Relaxed crystal structures

Ce2IrIn8 (P4/mmm), relaxed in PBE:
{"group": "P4/mmm", "cell": {"a": 4.724, "c": 12.266}, "sites": [["Ce", "2g", 0, 0, 0.3057], ["Ir", "1a", 0, 0, 0], ["In", "2e", 0, 0.5, 0.5], ["In", "2h", 0.5, 0.5, 0.3082], ["In", "4i", 0, 0.5, 0.1217]]}

CePtIn (P-62m), relaxed in PBE:
{"group": "P-62m", "cell": {"a": 7.642, "c": 4.092}, "sites": [["Ce", "3f", 0.5885, 0, 0], ["In", "3g", 0.2524, 0, 0.5], ["Pt", "2d", "1/3", "2/3", 0.5], ["Pt", "1a", 0, 0, 0]]}

CePtIn2 (Cmcm), relaxed in PBE:
{"group": "Cmcm", "cell": {"a": 4.599, "b": 10.671, "c": 7.609}, "sites": [["Ce", "4c", 0, 0.421, 0.25], ["Pt", "4c", 0, 0.7088, 0.25], ["In", "8f", 0, 0.1365, 0.0506]]}

CePd4In3 (P4/mmm), relaxed in PBE:
{"group": "P4/mmm", "cell": {"a": 4.839, "c": 6.683}, "sites": [["Ce", "1a", 0, 0, 0], ["In", "1c", 0.5, 0.5, 0], ["In", "1b", 0, 0, 0.5], ["In", "1d", 0.5, 0.5, 0.5], ["Pd", "4i", 0, 0.5, 0.2706]]}

ScPd4In3 (P4/mmm), no spin, relaxed in PBE:
{"group": "P4/mmm", "cell": {"a": 4.649, "c": 6.649}, "sites": [["Sc", "1a", 0, 0, 0], ["In", "1c", 0.5, 0.5, 0], ["In", "1b", 0, 0, 0.5], ["In", "1d", 0.5, 0.5, 0.5], ["Pd", "4i", 0, 0.5, 0.2487]]}

CeNi3In2 (P6/mmm), relaxed in PBE:
{"group": "P6/mmm", "cell": {"a": 9.636, "c": 4.036}, "sites": [["Ce", "1a", 0, 0, 0], ["Ce", "2d", "1/3", "2/3", 0.5], ["Ni", "6l", 0.2065, 0.413, 0], ["Ni", "3f", 0.5, 0, 0], ["In", "6k", 0.3125, 0, 0.5]]}

CeRhIn (P-62m), relaxed in PBE:
{"group": "P-62m", "cell": {"a": 7.596, "c": 3.996}, "sites": [["Ce", "3f", 0.5883, 0, 0], ["In", "3g", 0.2521, 0, 0.5], ["Rh", "2d", "1/3", "2/3", 0.5], ["Rh", "1a", 0, 0, 0]]}

PrRhIn (P-62m), no spin, relaxed in PBE:
{"group": "P-62m", "cell": {"a": 7.676, "c": 4.085}, "sites": [["Pr", "3f", 0.5896, 0, 0], ["In", "3g", 0.2503, 0, 0.5], ["Rh", "2d", "1/3", "2/3", 0.5], ["Rh", "1a", 0, 0, 0]]}

CeIrIn (P-62m), relaxed in PBE:
{"group": "P-62m", "cell": {"a": 7.588, "c": 4.01}, "sites": [["Ce", "3f", 0.5885, 0, 0], ["In", "3g", 0.2521, 0, 0.5], ["Ir", "2d", "1/3", "2/3", 0.5], ["Ir", "1a", 0, 0, 0]]}

CeRh4In3 (P4/mmm), relaxed in PBE:
{"group": "P4/mmm", "cell": {"a": 4.57, "c": 6.899}, "sites": [["Ce", "1a", 0, 0, 0], ["In", "1c", 0.5, 0.5, 0], ["In", "1b", 0, 0, 0.5], ["In", "1d", 0.5, 0.5, 0.5], ["Rh", "4i", 0, 0.5, 0.2604]]}

CeRh4In3 (Cmmm), relaxed in PBE:
{"group": "Cmmm", "cell": {"a": 9.027, "b": 6.919, "c": 4.611}, "sites": [["Ce", "2a", 0, 0, 0], ["In", "2b", 0.5, 0, 0], ["In", "4h", 0.2524, 0, 0.5], ["Rh", "4e", 0.25, 0.25, 0], ["Rh", "4j", 0, 0.2574, 0.5]]}
